Relaxed point defects in K2SiMg3P4 (Ibam)

Each is one defect in a periodic cell, named by the atoms that it adds and removes. Nearby atoms may have rearranged, and its site needn't be the most stable one. Unless it was free, the lattice is the bulk crystal's, which may come from another functional.

One P vacancy (K12Mg18P23Si6, charge -3), loosely relaxed in r2SCAN:
59
Lattice="0 11.8448 0 8.8763 5.9224 -6.9572 -8.8763 5.9224 -6.9572" pbc="T T T"
P -1.734 16.438 -11.873
P -1.424 10.157 -11.781
P 1.67 19.051 -11.715
Mg 0.374 13.995 -11.401
Si 0.036 11.546 -10.568
Mg -2.884 11.757 -10.457
Si -3.005 17.716 -10.487
Mg 2.913 9.027 -10.419
Mg 2.688 12.06 -10.366
Mg -2.742 14.693 -10.448
Mg 0.056 17.387 -10.406
Mg -3.01 20.652 -10.357
Mg 2.897 14.875 -10.347
Si 3.033 17.85 -10.323
Mg -0.037 20.428 -10.326
P -1.139 13.099 -9.252
P -4.633 10.49 -9.052
P -4.261 16.355 -9.092
P 4.386 19.278 -9.111
P 1.263 10.29 -8.965
P -1.698 18.938 -9.038
P 4.699 13.29 -8.935
P 1.869 16.616 -8.853
K 7.057 7.469 -7.127
K 1.459 13.315 -7.142
K -1.438 10.519 -7.011
K 4.39 10.537 -6.98
K -4.503 13.277 -6.97
K -1.437 16.371 -6.975
K -4.408 7.406 -6.912
K 1.552 7.413 -6.942
K -7.387 10.52 -6.945
K 4.522 16.253 -6.867
K 7.413 13.236 -6.809
K -7.599 16.611 -6.754
P -1.254 13.27 -4.89
P 1.621 4.615 -4.792
P -4.408 4.783 -4.788
P 4.285 7.205 -4.819
P -1.682 7.347 -4.787
P 1.312 10.52 -4.834
P -4.551 10.6 -4.767
P 4.486 13.195 -4.824
Mg -2.992 14.881 -3.6
Si 2.966 5.919 -3.46
Mg -0.035 5.978 -3.457
Mg 0.008 8.876 -3.451
Mg 3.027 8.93 -3.485
Si 0.027 11.902 -3.5
Mg -2.9 11.953 -3.498
Mg 2.918 14.745 -3.478
Mg -0.023 3.073 -3.445
Si -3.019 6.051 -3.403
Mg -2.968 9.036 -3.399
Mg 2.943 11.833 -3.409
P -1.701 4.628 -2.144
P 1.671 7.289 -2.12
P -1.26 10.591 -2.117
P 1.277 13.222 -2.097

One Si vacancy (K12Mg18P24Si5, charge -3, atomic moments summing to 0.5 μB), relaxed in r2SCAN:
59
Lattice="0 11.8448 0 8.8763 5.9224 -6.9572 -8.8763 5.9224 -6.9572" pbc="T T T"
P -1.465 10.242 -12.027
P 1.46 13.441 -12.021
P -1.713 16.433 -11.767
P 1.711 19.101 -11.768
Mg 2.97 14.776 -10.573
Mg -2.971 20.757 -10.576
Mg -0.003 8.985 -10.436
Mg -2.577 11.846 -10.436
Mg 2.601 11.843 -10.436
Mg -0.004 14.704 -10.435
Si -3.016 17.768 -10.436
Mg -0.001 17.767 -10.436
Si 3.012 17.766 -10.436
Mg 2.97 8.911 -10.299
Mg -2.972 14.778 -10.292
P -4.544 10.495 -9.124
P 4.549 13.191 -9.122
P 1.71 16.432 -9.104
P -4.364 16.485 -9.058
P -1.712 19.101 -9.103
P 4.358 19.051 -9.055
P 1.462 10.245 -8.85
P -1.466 13.447 -8.844
K -1.433 10.505 -7.083
K 1.434 13.185 -7.084
K 1.54 7.332 -7.023
K 4.392 10.411 -6.999
K -4.383 13.278 -6.999
K -1.541 16.351 -7.024
K -4.484 7.356 -6.915
K -7.336 10.435 -6.892
K 7.337 13.259 -6.891
K 4.494 16.335 -6.916
K 7.443 7.263 -6.832
K -7.44 16.426 -6.833
P -4.518 10.559 -4.86
P 4.514 13.13 -4.857
P -4.327 4.574 -4.793
P 1.686 4.592 -4.819
P -1.68 7.254 -4.816
P 4.332 7.273 -4.79
P 1.266 10.492 -4.841
P -1.271 13.201 -4.84
Mg 0.002 3.038 -3.481
Si -3.035 5.922 -3.479
Mg 0.004 5.922 -3.479
Si 3.044 5.923 -3.479
Mg 0.001 8.807 -3.478
Mg -2.966 8.946 -3.459
Mg 2.965 8.947 -3.501
Mg -2.894 11.844 -3.479
Si -0.005 11.845 -3.479
Mg 2.887 11.846 -3.48
Mg -2.965 14.743 -3.499
Mg 2.965 14.744 -3.457
P -1.68 4.59 -2.142
P 1.686 7.253 -2.139
P -1.27 10.488 -2.118
P 1.267 13.199 -2.117

One interstitial P atom (K12Mg18P25Si6, charge +1), loosely relaxed in r2SCAN:
61
Lattice="0 11.8448 0 8.8763 5.9224 -6.9572 -8.8763 5.9224 -6.9572" pbc="T T T"
P -1.249 10.499 -11.829
P -1.602 16.471 -11.809
P 1.368 13.194 -11.737
P 1.709 19.115 -11.665
Mg -2.97 11.855 -10.605
Mg -2.942 8.957 -10.469
Mg -2.94 14.778 -10.545
Si -2.94 17.773 -10.453
Mg 2.911 9.034 -10.353
Si -0.003 11.844 -10.447
Mg 2.974 11.857 -10.364
Mg 2.969 14.735 -10.377
Mg 0.004 14.871 -10.439
Mg -0.01 17.771 -10.361
Mg -0.017 20.679 -10.382
Si 2.883 17.7 -10.303
P -4.622 10.551 -9.204
P -1.377 13.189 -9.164
P -4.263 16.393 -9.153
P 4.666 13.17 -9.061
P -1.695 19.12 -9.056
P 1.26 10.542 -9.034
P 1.609 16.369 -8.988
P 4.137 19.179 -8.918
P 5.001 6.799 -6.956
K -4.475 7.257 -6.964
K 1.288 7.298 -6.96
K 7.963 7.486 -6.96
K 4.547 10.433 -6.96
K -1.563 10.467 -6.962
K -7.297 10.559 -6.956
K 1.318 13.208 -6.959
K -4.386 13.266 -6.958
K 7.502 13.256 -6.965
K 4.338 15.633 -6.961
K -1.543 16.318 -6.963
K -7.336 16.355 -6.959
P 4.137 7.334 -4.994
P 1.612 4.522 -4.929
P -1.693 7.268 -4.869
P 1.262 10.543 -4.89
P 4.662 13.174 -4.863
P -4.264 4.546 -4.77
P -1.38 13.187 -4.754
P -4.626 10.557 -4.712
Mg -0.009 5.92 -3.558
Si 2.889 5.85 -3.613
Mg 2.909 9.031 -3.56
Mg 2.975 11.856 -3.561
Mg 0.005 3.021 -3.481
Si -2.937 5.922 -3.472
Mg -0.015 8.828 -3.546
Mg -2.942 8.953 -3.46
Si -0.004 11.841 -3.476
Mg 2.968 14.733 -3.539
Mg -2.942 2.929 -3.374
Mg -2.97 11.852 -3.31
P 1.709 7.26 -2.251
P 1.367 13.187 -2.181
P -1.604 4.621 -2.112
P -1.249 10.486 -2.099

One interstitial P atom (K12Mg18P25Si6, charge +3), loosely relaxed in r2SCAN:
61
Lattice="0 11.8448 0 8.8763 5.9224 -6.9572 -8.8763 5.9224 -6.9572" pbc="T T T"
P -1.274 10.497 -11.826
P 1.35 13.195 -11.787
P -1.588 16.473 -11.848
P 1.717 19.12 -11.671
Mg -2.964 8.929 -10.451
Mg -2.907 11.802 -10.475
Si 0.009 11.861 -10.475
Mg -2.868 14.795 -10.544
Mg 0.037 14.89 -10.479
Si -2.949 17.755 -10.494
Mg 2.902 9.019 -10.351
Mg 2.955 11.859 -10.38
Mg 2.973 14.737 -10.381
Mg -0.009 17.772 -10.366
Mg -0.033 20.675 -10.408
Si 2.888 17.702 -10.34
P -4.626 10.558 -9.169
P -1.342 13.218 -9.17
P -4.265 16.346 -9.198
P 4.639 13.175 -9.052
P -1.727 19.088 -9.085
P 1.241 10.538 -9.044
P 1.649 16.41 -8.991
P 4.216 19.086 -8.829
P 3.475 6.502 -6.951
K -4.469 7.231 -6.962
K 7.568 7.346 -6.956
K 0.649 7.808 -6.963
K -7.358 10.407 -6.955
K 4.488 10.575 -6.966
K 7.634 13.163 -6.967
K -4.495 13.34 -6.954
K 1.46 13.278 -6.955
K 4.966 15.639 -6.955
K -1.503 16.282 -6.966
K -7.365 16.396 -6.956
K -1.666 10.675 -6.949
P 4.232 7.21 -5.061
P 1.657 4.552 -4.938
P 1.238 10.541 -4.87
P 4.638 13.173 -4.866
P -1.729 7.253 -4.841
P -4.261 4.507 -4.722
P -4.623 10.575 -4.738
P -1.352 13.217 -4.736
Si 2.897 5.838 -3.578
Mg -0.004 5.926 -3.578
Mg 2.904 9.015 -3.568
Mg -0.033 8.83 -3.512
Mg -2.964 8.934 -3.465
Mg 2.956 11.855 -3.536
Mg 2.973 14.727 -3.535
Mg -2.867 2.958 -3.372
Mg 0.04 3.04 -3.441
Si -2.946 5.918 -3.431
Mg -2.913 11.81 -3.412
Si 0.008 11.857 -3.437
P 1.72 7.261 -2.256
P -1.58 4.636 -2.084
P -1.27 10.488 -2.085
P 1.351 13.19 -2.124

One interstitial P atom (K12Mg18P25Si6, charge -1), loosely relaxed in r2SCAN:
61
Lattice="0 11.8448 0 8.8763 5.9224 -6.9572 -8.8763 5.9224 -6.9572" pbc="T T T"
P 0.641 12.33 -12.369
P 1.981 14.034 -12.139
P -1.646 16.412 -11.8
P -1.527 10.196 -11.697
P 1.671 19.136 -11.712
Mg 2.778 12.04 -10.728
Mg 0.144 14.77 -10.618
Si -0.179 11.599 -10.488
Mg -2.901 14.68 -10.467
Mg 2.941 9.071 -10.42
Mg -3.004 11.757 -10.418
Si -2.951 17.696 -10.406
Mg 0.027 17.698 -10.404
Mg -3.026 8.819 -10.26
Si 2.998 17.859 -10.335
Mg -0.027 20.581 -10.333
Mg 3.128 14.929 -10.189
P -1.249 13.15 -9.166
P 1.287 10.549 -9.082
P -4.25 16.328 -9.089
P -4.677 10.492 -9.009
P 4.636 13.203 -9.02
P -1.658 18.977 -8.987
P 4.287 19.253 -9.024
P 1.701 16.53 -8.943
K -7.234 15.94 -7.175
K 7.156 7.504 -7.121
K -4.389 7.303 -7
K 4.384 10.51 -6.997
K -7.382 10.642 -6.989
K 1.48 13.245 -6.977
K 1.501 7.346 -6.936
K -1.451 10.475 -6.904
K -4.336 13.217 -6.914
K 7.338 13.263 -6.864
K -1.438 16.347 -6.934
K 4.504 16.345 -6.872
P 1.652 4.57 -4.811
P -4.276 4.665 -4.839
P 4.266 7.206 -4.844
P -1.663 7.3 -4.819
P 1.312 10.511 -4.849
P 4.597 13.127 -4.768
P -1.28 13.226 -4.82
P -4.529 10.652 -4.707
Mg -0.017 5.939 -3.484
Si 2.953 5.896 -3.466
Si -2.989 5.978 -3.457
Mg 0.009 8.841 -3.494
Mg 2.988 8.92 -3.541
Si 0.023 11.861 -3.471
Mg -2.974 14.819 -3.51
Mg 0 3.037 -3.436
Mg -2.911 8.994 -3.428
Mg 2.954 11.811 -3.423
Mg -2.911 11.932 -3.368
Mg 2.929 14.718 -3.446
P 1.669 7.28 -2.154
P -1.671 4.621 -2.119
P -1.246 10.525 -2.094
P 1.295 13.178 -2.109

One interstitial P atom (K12Mg18P25Si6, charge -3), relaxed in r2SCAN:
61
Lattice="0 11.8448 0 8.8763 5.9224 -6.9572 -8.8763 5.9224 -6.9572" pbc="T T T"
P 1.443 21.268 -12.429
P 1.351 13.179 -11.811
P -1.612 10.586 -11.735
P -1.717 16.418 -11.721
P 1.679 18.565 -11.551
Si 0.543 11.056 -11.299
Si -3 17.859 -10.488
Mg -0.011 20.419 -10.523
Mg 2.862 20.61 -10.488
Mg 3.026 11.71 -10.365
Mg 2.964 14.583 -10.361
Mg -2.991 9.057 -10.316
Mg -2.846 12.05 -10.158
Mg -0.083 14.49 -10.195
Mg -3.02 14.903 -10.18
Si 2.972 17.44 -10.227
Mg -0.015 17.467 -10.181
P -4.429 16.69 -9.151
P 1.231 10.425 -9.122
P -1.702 19.101 -9.067
P -4.705 10.596 -9.007
P 4.694 13.131 -9.008
P 4.279 19.001 -9.019
P 1.693 16.119 -8.814
P -1.691 13.568 -8.594
K -7.268 16.762 -7.848
K 1.321 13.203 -7.076
K 1.509 7.377 -7.04
K -1.536 10.619 -7.049
K 4.575 10.524 -6.923
K 4.528 16.347 -6.857
K -1.575 16.373 -6.902
K -4.442 7.344 -6.814
K 7.332 7.295 -6.825
K -7.419 10.289 -6.843
K -4.7 13.536 -6.817
K 7.757 13.511 -6.826
P 1.69 4.761 -4.883
P 1.253 10.619 -4.923
P 4.661 13.356 -4.903
P -1.583 7.293 -4.797
P 4.312 7.39 -4.769
P -1.39 13.271 -4.846
P -4.108 4.611 -4.726
P -4.569 10.314 -4.749
Mg 2.924 12.05 -3.696
Mg 2.962 3.075 -3.553
Mg -0.025 3.17 -3.64
Mg 0.012 8.906 -3.553
Mg 2.954 9.097 -3.579
Si -0.052 11.973 -3.562
Si 2.993 6.066 -3.469
Mg -2.997 11.833 -3.532
Si -2.841 5.918 -3.406
Mg 0.078 6.019 -3.406
Mg -2.927 8.908 -3.419
Mg -2.968 2.899 -3.319
P 1.271 13.4 -2.314
P -1.274 10.585 -2.183
P -1.525 4.598 -2.054
P 1.694 7.432 -2.14

One interstitial P atom (K12Mg18P25Si6, charge +2, atomic moments summing to 0.5 μB), loosely relaxed in r2SCAN:
61
Lattice="0 11.8448 0 8.8763 5.9224 -6.9572 -8.8763 5.9224 -6.9572" pbc="T T T"
P -1.27 10.487 -11.833
P 1.341 13.193 -11.788
P -1.595 16.473 -11.839
P 1.713 19.124 -11.691
Mg -2.933 11.816 -10.528
Si 0.004 11.852 -10.473
Mg -2.887 14.789 -10.55
Mg 0.031 14.887 -10.476
Si -2.95 17.758 -10.483
Mg -2.959 8.936 -10.448
Mg 2.951 11.853 -10.389
Mg 2.973 14.743 -10.391
Si 2.905 17.718 -10.354
Mg 0.003 17.774 -10.374
Mg -0.023 20.677 -10.415
Mg 2.911 9 -10.323
P -4.616 10.555 -9.163
P -1.349 13.21 -9.18
P -4.263 16.353 -9.191
P 4.635 13.173 -9.062
P -1.713 19.094 -9.084
P 1.239 10.542 -9.04
P 1.654 16.412 -9.008
P 4.233 19.121 -8.87
P 3.492 6.491 -6.955
K -4.455 7.218 -6.963
K 7.53 7.325 -6.956
K 0.676 7.789 -6.961
K -7.333 10.421 -6.959
K 4.475 10.554 -6.962
K -1.673 10.674 -6.951
K 7.64 13.161 -6.966
K -4.497 13.334 -6.957
K 1.452 13.281 -6.954
K 4.955 15.628 -6.956
K -1.498 16.296 -6.962
K -7.362 16.391 -6.954
P 4.237 7.262 -5.029
P 1.659 4.558 -4.919
P 1.238 10.54 -4.873
P 4.633 13.172 -4.857
P -1.714 7.253 -4.838
P -4.265 4.512 -4.73
P -4.614 10.567 -4.749
P -1.354 13.208 -4.73
Mg 0.005 5.926 -3.56
Si 2.91 5.862 -3.564
Mg 2.911 8.994 -3.589
Mg -0.023 8.828 -3.499
Mg -2.959 8.939 -3.471
Mg 2.952 11.849 -3.527
Mg 2.971 14.736 -3.526
Mg -2.885 2.949 -3.369
Mg 0.033 3.037 -3.442
Si -2.947 5.915 -3.439
Mg -2.936 11.821 -3.371
Si 0.002 11.849 -3.44
P 1.713 7.267 -2.228
P -1.59 4.631 -2.086
P -1.27 10.482 -2.08
P 1.341 13.187 -2.123

One interstitial P atom (K12Mg18P25Si6, charge -2, atomic moments summing to 0.4 μB), relaxed in r2SCAN:
61
Lattice="0 11.8448 0 8.8763 5.9224 -6.9572 -8.8763 5.9224 -6.9572" pbc="T T T"
P 1.598 20.783 -12.423
P 1.39 13.119 -11.867
P -1.488 10.43 -11.756
P -1.78 16.403 -11.738
P 1.464 18.674 -11.569
Si 0.671 10.878 -11.329
Mg 2.961 14.682 -10.491
Si -3.066 17.815 -10.466
Mg 2.965 8.904 -10.366
Mg -3.017 8.996 -10.336
Mg 3.025 11.832 -10.298
Mg -0.075 14.463 -10.301
Si 2.99 17.604 -10.302
Mg -0.097 20.407 -10.327
Mg -2.752 11.991 -10.222
Mg -3.025 14.863 -10.17
Mg -0.173 17.467 -10.158
P 1.273 10.393 -9.127
P -4.465 16.626 -9.114
P -4.654 10.577 -9.05
P 4.677 13.249 -9.021
P 1.694 16.239 -8.974
P -1.801 19.056 -8.986
P 4.287 19.061 -9.047
P -1.62 13.536 -8.647
K -7.26 16.842 -7.544
K 1.343 13.286 -7.064
K 1.536 7.342 -6.979
K -1.52 10.631 -7.02
K -7.45 10.353 -6.94
K 4.541 10.551 -6.929
K -4.57 13.452 -6.908
K -1.617 16.342 -6.869
K 4.516 16.321 -6.883
K 7.308 7.308 -6.807
K -4.433 7.396 -6.836
K 7.639 13.461 -6.832
P 1.687 4.723 -4.889
P 1.24 10.607 -4.926
P 4.616 13.308 -4.893
P -1.602 7.341 -4.794
P 4.342 7.347 -4.776
P -4.576 10.471 -4.812
P -1.356 13.296 -4.848
P -4.157 4.666 -4.694
Mg -0.009 3.173 -3.6
Mg 2.953 9.06 -3.573
Mg 2.892 12.004 -3.647
Mg 2.954 3.04 -3.542
Si 3.012 6.03 -3.489
Mg 0.02 8.916 -3.5
Mg -2.931 8.996 -3.451
Mg -2.956 11.891 -3.524
Si -0.036 11.972 -3.546
Mg -2.931 2.954 -3.362
Si -2.864 5.991 -3.402
Mg 0.071 6.028 -3.448
P 1.269 13.379 -2.272
P 1.709 7.383 -2.151
P -1.269 10.611 -2.155
P -1.548 4.651 -2.065

One interstitial Si atom (K12Mg18P24Si7, charge +4), loosely relaxed in r2SCAN:
61
Lattice="0 11.8448 0 8.8763 5.9224 -6.9572 -8.8763 5.9224 -6.9572" pbc="T T T"
P -1.303 10.596 -11.655
P 1.35 13.145 -11.704
P -1.767 16.457 -11.677
P 1.612 19.016 -11.633
Mg -0.034 14.865 -10.53
Mg -0.043 8.816 -10.351
Mg -2.994 9.01 -10.399
Mg 3.016 11.757 -10.365
Si -3.055 17.86 -10.351
Mg 2.906 8.877 -10.318
Si 0.088 11.838 -10.321
Mg -2.885 11.902 -10.265
Mg 2.954 14.641 -10.283
Si 2.918 17.723 -10.28
Mg -0.104 17.751 -10.282
Mg -2.992 14.882 -10.157
P -4.719 10.507 -9.021
P 1.309 10.455 -8.997
P 4.762 12.984 -8.99
P 1.541 16.287 -8.967
P -4.427 16.592 -8.975
P -1.744 19.195 -9.015
P -1.205 13.264 -8.882
P 4.204 19.063 -8.909
Mg 0.146 14.762 -7.271
K 1.355 7.337 -6.923
K 7.469 7.263 -6.857
K 4.703 10.077 -6.921
K -1.424 10.343 -6.894
K 2.328 12.604 -6.907
K 4.496 16.377 -6.853
K -2.063 16.921 -6.893
K -4.659 7.587 -6.843
K -7.501 10.454 -6.842
K 7.394 13.222 -6.826
K -7.378 16.32 -6.79
K -4.475 13.233 -6.681
P 1.028 15.868 -5.178
P -4.263 4.478 -4.762
P -1.621 7.275 -4.758
P -1.361 13.189 -4.775
P 4.564 13.279 -4.777
P 1.24 10.512 -4.74
P 4.279 7.356 -4.609
P -4.655 10.451 -4.639
Mg 2.814 14.9 -3.651
Mg 0.122 5.833 -3.628
Si -0.195 14.768 -3.627
Si -2.883 5.824 -3.5
Mg -0.044 8.808 -3.395
Mg 2.887 9.096 -3.358
Si -0.083 11.778 -3.418
Mg 2.854 11.993 -3.442
Mg -3.06 14.653 -3.372
Mg -2.958 8.882 -3.335
Mg -3.02 11.779 -3.27
Si 3.208 6.281 -3.037
P -1.436 4.356 -2.226
P 1.029 13.448 -2.234
P 1.573 7.259 -2.011
P -1.293 10.493 -1.995

One interstitial Si atom (K12Mg18P24Si7, charge +3, atomic moments summing to 0.4 μB), loosely relaxed in r2SCAN:
61
Lattice="0 11.8448 0 8.8763 5.9224 -6.9572 -8.8763 5.9224 -6.9572" pbc="T T T"
P 1.358 13.143 -11.719
P -1.746 16.488 -11.711
P -1.327 10.609 -11.641
P 1.622 19.031 -11.638
Mg -0.032 14.879 -10.572
Mg -0.051 8.831 -10.359
Mg 3.024 11.758 -10.374
Si -3.04 17.877 -10.363
Mg 2.907 8.882 -10.313
Mg -3.017 9.026 -10.347
Si 0.072 11.851 -10.333
Mg 2.967 14.638 -10.293
Si 2.918 17.728 -10.289
Mg -0.094 17.765 -10.293
Mg -2.957 11.918 -10.246
Mg -3.01 14.888 -10.238
P -4.68 10.502 -8.964
P 1.306 10.471 -9.008
P 4.769 12.978 -8.995
P 1.55 16.293 -8.995
P -4.397 16.614 -8.99
P -1.723 19.197 -9.015
P -1.209 13.285 -8.922
P 4.185 19.061 -8.897
Mg 0.151 14.77 -7.369
K 1.389 7.316 -6.859
K -4.649 7.621 -6.888
K 4.678 10.068 -6.895
K -1.435 10.359 -6.893
K -7.477 10.493 -6.866
K 2.316 12.606 -6.878
K -2.058 16.929 -6.881
K 7.457 7.262 -6.845
K -4.495 13.213 -6.763
K 7.418 13.255 -6.845
K -7.37 16.293 -6.807
K 4.486 16.414 -6.791
P 0.984 15.791 -5.261
P -4.249 4.468 -4.753
P -1.415 13.129 -4.751
P 4.569 13.295 -4.773
P -1.572 7.25 -4.723
P 1.234 10.493 -4.697
P 4.262 7.368 -4.613
P -4.645 10.452 -4.638
Si -0.212 14.731 -3.683
Mg 2.811 3.133 -3.633
Mg 0.252 5.82 -3.589
Si -2.851 5.808 -3.491
Si -0.104 11.756 -3.398
Mg 2.856 12.005 -3.446
Mg -3.063 14.632 -3.362
Mg -0.02 8.776 -3.31
Mg -2.938 8.868 -3.343
Mg 2.899 9.063 -3.298
Mg -3.036 11.763 -3.232
Si 3.052 6.169 -3.121
P -1.409 4.333 -2.249
P 1.012 13.453 -2.249
P -1.31 10.479 -1.96
P 1.587 7.35 -1.892

P in place of one K atom (K11Mg18P25Si6, charge +2), loosely relaxed in r2SCAN:
60
Lattice="0 11.8448 0 8.8763 5.9224 -6.9572 -8.8763 5.9224 -6.9572" pbc="T T T"
P 1.741 18.992 -12.1
P -1.382 10.528 -11.861
P 1.275 13.117 -11.841
P -1.748 16.375 -11.835
Si 2.994 17.604 -10.556
Mg -0.027 17.667 -10.566
Mg -0.099 20.682 -10.576
Mg 2.977 20.827 -10.615
Mg -3.001 8.931 -10.484
Si -0.014 11.801 -10.5
Mg 2.941 11.813 -10.491
Mg 2.923 14.681 -10.53
Mg -0.015 14.812 -10.532
Si -2.991 17.732 -10.477
Mg -2.961 11.826 -10.388
Mg -2.951 14.732 -10.365
P 4.138 19.08 -9.272
P 1.293 10.366 -9.214
P 1.642 16.405 -9.189
P -1.593 19.083 -9.211
P -1.251 13.142 -9.091
P 4.548 13.149 -9.092
P -4.594 10.452 -9.004
P -4.231 16.45 -9.011
K 1.485 7.308 -6.965
K -4.726 7.473 -6.96
K 7.526 7.578 -6.962
K -1.418 10.314 -6.965
K 4.335 10.403 -6.958
P -6.919 11.951 -6.986
K 7.22 13.12 -6.965
K 1.492 13.21 -6.967
K -3.875 13.401 -6.964
K 4.486 16.394 -6.962
K -7.497 16.457 -6.972
K -1.414 16.517 -6.951
P -4.221 4.595 -4.902
P -4.579 10.413 -4.917
P -1.249 13.147 -4.839
P 4.55 13.164 -4.825
P 1.638 4.584 -4.735
P -1.591 7.244 -4.705
P 4.147 7.255 -4.681
P 1.29 10.379 -4.713
Mg -2.956 11.812 -3.556
Mg -2.95 14.72 -3.551
Mg -0.018 2.977 -3.397
Si 2.993 5.798 -3.388
Si -2.986 5.883 -3.443
Mg -3 8.925 -3.419
Si -0.016 11.811 -3.422
Mg 2.938 11.828 -3.428
Mg 2.914 14.701 -3.391
Mg -0.03 5.832 -3.34
Mg -0.105 8.849 -3.348
Mg 2.983 8.994 -3.329
P -1.747 4.522 -2.083
P -1.379 10.541 -2.055
P 1.273 13.134 -2.084
P 1.729 7.19 -1.831

P in place of one K atom (K11Mg18P25Si6, charge -2), relaxed in r2SCAN:
60
Lattice="0 11.8448 0 8.8763 5.9224 -6.9572 -8.8763 5.9224 -6.9572" pbc="T T T"
P 1.19 14.745 -12.749
P -1.338 10.444 -11.825
P 1.467 12.783 -11.837
P 1.665 19.135 -11.75
P -1.779 16.557 -11.73
Mg 2.869 14.834 -10.794
Mg -0.004 14.928 -10.619
Mg -2.98 8.983 -10.454
Si -0.023 11.772 -10.475
Mg -2.953 11.879 -10.521
Mg 2.957 8.98 -10.436
Mg -2.983 14.805 -10.427
Si -3.043 17.843 -10.399
Mg 0.002 17.759 -10.418
Si 3.012 17.785 -10.438
Mg -0.015 20.651 -10.429
Mg 3.057 11.854 -10.246
P -1.269 13.236 -9.207
P 1.273 10.491 -9.06
P -4.597 10.571 -9.129
P 4.686 13.27 -9.07
P 1.717 16.406 -9.107
P -4.353 16.467 -9.073
P -1.699 19.157 -9.055
P 4.286 19.157 -9.071
K -7.32 16.266 -7.057
K 1.505 7.302 -7.002
K 7.462 7.426 -7.029
K -4.737 7.61 -6.993
K -1.528 10.524 -6.982
K 7.798 13.011 -6.953
K -4.699 13.06 -6.977
K 1.469 13.383 -7.044
K 4.517 16.32 -6.997
K -1.632 16.451 -6.967
K 4.501 10.539 -6.927
P 1.301 10.529 -4.951
P -1.663 7.304 -4.854
P 4.258 7.31 -4.879
P -1.269 13.264 -4.866
P -4.246 4.629 -4.806
P 1.653 4.626 -4.84
P -4.455 10.622 -4.815
P 4.559 13.261 -4.832
Mg 0.008 8.86 -3.567
Mg 2.947 9.002 -3.56
Si 0.035 11.88 -3.559
Mg 2.933 2.95 -3.455
Si -2.936 5.972 -3.469
Mg -0.001 5.96 -3.48
Si 2.964 5.972 -3.507
Mg -2.945 9.018 -3.474
Mg 2.919 11.883 -3.544
Mg -2.946 14.801 -3.499
Mg 0.009 3.071 -3.43
Mg -2.875 11.926 -3.434
P 1.661 7.345 -2.193
P -1.213 10.538 -2.156
P 1.286 13.173 -2.175
P -1.654 4.625 -2.125

P in place of one K atom (K11Mg18P25Si6, charge +1, atomic moments summing to 0.4 μB), loosely relaxed in r2SCAN:
60
Lattice="0 11.8448 0 8.8763 5.9224 -6.9572 -8.8763 5.9224 -6.9572" pbc="T T T"
P 1.701 19.032 -12.042
P -1.361 10.526 -11.873
P 1.284 13.127 -11.83
P -1.74 16.379 -11.821
Mg -0.026 17.697 -10.565
Mg -0.088 20.659 -10.59
Mg 2.987 20.806 -10.616
Si -0.01 11.8 -10.499
Mg 2.946 11.812 -10.485
Mg 2.933 14.697 -10.518
Mg -0.013 14.826 -10.524
Si 2.999 17.647 -10.539
Si -2.989 17.736 -10.46
Mg -2.993 20.776 -10.499
Mg -2.955 11.826 -10.416
Mg -2.956 14.733 -10.37
P 1.29 10.366 -9.214
P 1.642 16.42 -9.187
P -1.614 19.097 -9.194
P 4.163 19.095 -9.226
P -1.255 13.142 -9.093
P 4.557 13.147 -9.09
P -4.572 10.45 -9.034
P -4.236 16.444 -9.01
K 1.48 7.31 -6.962
K -4.685 7.484 -6.96
K 7.539 7.559 -6.963
K -1.437 10.309 -6.966
K 4.357 10.395 -6.959
P -7.033 11.952 -6.965
K 7.267 13.087 -6.96
K 1.486 13.185 -6.966
K -3.981 13.286 -6.965
K -7.456 16.447 -6.969
K 4.476 16.418 -6.964
K -1.448 16.511 -6.959
P -4.233 4.598 -4.914
P -4.574 10.437 -4.897
P -1.257 13.144 -4.839
P 4.556 13.153 -4.83
P 1.641 4.589 -4.736
P -1.611 7.252 -4.724
P 4.163 7.262 -4.704
P 1.289 10.37 -4.715
Mg -2.957 14.728 -3.553
Si -2.987 5.888 -3.463
Mg -2.957 11.821 -3.521
Mg -0.014 2.984 -3.407
Si 3.002 5.814 -3.389
Mg -2.994 8.927 -3.422
Si -0.014 11.804 -3.431
Mg 2.944 11.817 -3.44
Mg 2.93 14.706 -3.405
Mg -0.024 5.857 -3.345
Mg -0.09 8.819 -3.336
Mg 2.986 8.967 -3.311
P -1.739 4.529 -2.102
P -1.363 10.53 -2.056
P 1.28 13.132 -2.099
P 1.7 7.202 -1.868

P in place of one K atom (K11Mg18P25Si6, charge -1, atomic moments summing to 0.5 μB), relaxed in r2SCAN:
60
Lattice="0 11.8448 0 8.8763 5.9224 -6.9572 -8.8763 5.9224 -6.9572" pbc="T T T"
P 1.252 14.648 -12.797
P -1.31 10.487 -11.828
P 1.481 12.81 -11.789
P -1.781 16.553 -11.765
P 1.652 19.134 -11.773
Mg 2.987 14.776 -10.647
Mg -0.04 14.941 -10.649
Mg -2.974 8.998 -10.461
Mg -2.96 11.902 -10.525
Si 2.993 17.775 -10.472
Mg 2.957 8.948 -10.45
Si -0.059 11.786 -10.431
Mg -3 14.819 -10.442
Si -3.035 17.849 -10.411
Mg -0.025 17.783 -10.443
Mg -0.009 20.666 -10.437
Mg 3.1 11.788 -10.251
P -1.271 13.263 -9.195
P 1.677 16.38 -9.178
P 1.278 10.514 -9.062
P -4.582 10.585 -9.133
P 4.669 13.268 -9.091
P -4.334 16.48 -9.074
P 4.26 19.13 -9.078
P -1.69 19.166 -9.068
K -7.303 16.264 -7.072
K 1.481 7.296 -6.997
K 7.336 7.428 -7.044
K -4.612 7.565 -6.998
K -1.53 10.528 -6.965
K 7.789 13.037 -6.972
K -4.683 13.073 -6.978
K 1.457 13.375 -6.989
K 4.484 16.316 -6.992
K -1.602 16.431 -6.971
K 4.472 10.553 -6.915
P -1.653 7.306 -4.867
P 4.256 7.326 -4.889
P 1.296 10.56 -4.917
P -4.237 4.604 -4.83
P 1.658 4.626 -4.842
P -4.487 10.587 -4.83
P -1.278 13.256 -4.843
P 4.559 13.269 -4.826
Mg 0.017 8.868 -3.553
Mg 2.946 9.015 -3.556
Si -2.929 5.965 -3.501
Mg 0.007 5.965 -3.483
Si 2.968 5.982 -3.513
Mg -2.914 9.013 -3.483
Si 0.019 11.889 -3.52
Mg 2.921 11.902 -3.512
Mg -2.951 14.786 -3.493
Mg 2.937 2.964 -3.438
Mg 0.007 3.08 -3.435
Mg -2.9 11.907 -3.446
P 1.666 7.348 -2.193
P -1.668 4.631 -2.137
P -1.235 10.537 -2.137
P 1.278 13.199 -2.133
